Relaxed surfaces of SrLaInO4 (Pca21)

Miller indices refer to the conventional cell with roughly a = 12.5 Å, b = 6.0 Å, c = 6.0 Å. A slab's termination, or an adsorbate's site, needn't be the most stable one. Unless it was free, the lattice is the bulk crystal's, which may come from another functional.

A (100) slab with F added as an adsorbate (1 F, 4 In, 4 La, 16 O and 4 Sr atoms, net moment 1 μB), relaxed in r2SCAN with the first 18 atoms held:
29
Lattice="5.8598 0 0 0 5.9453 0 0 0 26.2991" pbc="T T F"
O 5.311 4.117 6.628
O 3.44 1.257 6.666
La 5.581 1.88 6.931
Sr 2.97 4.773 6.889
O 1.006 0.364 8.333
O 1.693 3.303 8.407
In 2.811 1.465 8.739
In 5.787 4.498 8.73
O 4.615 2.676 9.066
O 3.96 5.588 9.14
Sr 5.822 1.203 10.622
La 2.783 4.109 10.588
O 2.408 1.768 10.867
O 0.449 4.615 10.935
O 5.338 1.768 12.932
O 3.379 4.615 12.864
Sr 2.893 1.203 13.177
La 5.713 4.109 13.211
O 1.081 5.628 14.504
O 1.653 2.698 14.732
In 2.823 4.445 14.984
In 5.767 1.445 15.052
O 3.968 0.263 15.423
O 4.547 3.227 15.483
O 0.623 1.143 17.038
La 2.765 1.612 16.971
O 2.1 4.041 17.04
Sr 5.55 4.87 17.118
F 3.801 0.053 18.383

A (100) slab (4 In, 4 La, 16 O and 4 Sr atoms), relaxed in r2SCAN with the first 18 atoms held:
28
Lattice="5.8598 0 0 0 5.9453 0 0 0 26.2991" pbc="T T F"
O 5.311 4.117 6.628
O 3.44 1.257 6.666
La 5.581 1.88 6.931
Sr 2.97 4.773 6.889
O 1.006 0.364 8.333
O 1.693 3.303 8.407
In 2.811 1.465 8.739
In 5.787 4.498 8.73
O 4.615 2.676 9.066
O 3.96 5.588 9.14
Sr 5.822 1.203 10.622
La 2.783 4.109 10.588
O 2.408 1.768 10.867
O 0.449 4.615 10.935
O 5.338 1.768 12.932
O 3.379 4.615 12.864
Sr 2.893 1.203 13.177
La 5.713 4.109 13.211
O 1.685 2.674 14.734
O 1.028 5.585 14.661
In 5.739 1.463 15.059
In 2.858 4.496 15.066
O 4.625 3.302 15.391
O 3.932 0.364 15.464
La 2.649 1.877 16.868
Sr 0.042 4.767 16.907
O 0.508 1.251 17.129
O 2.383 4.115 17.168
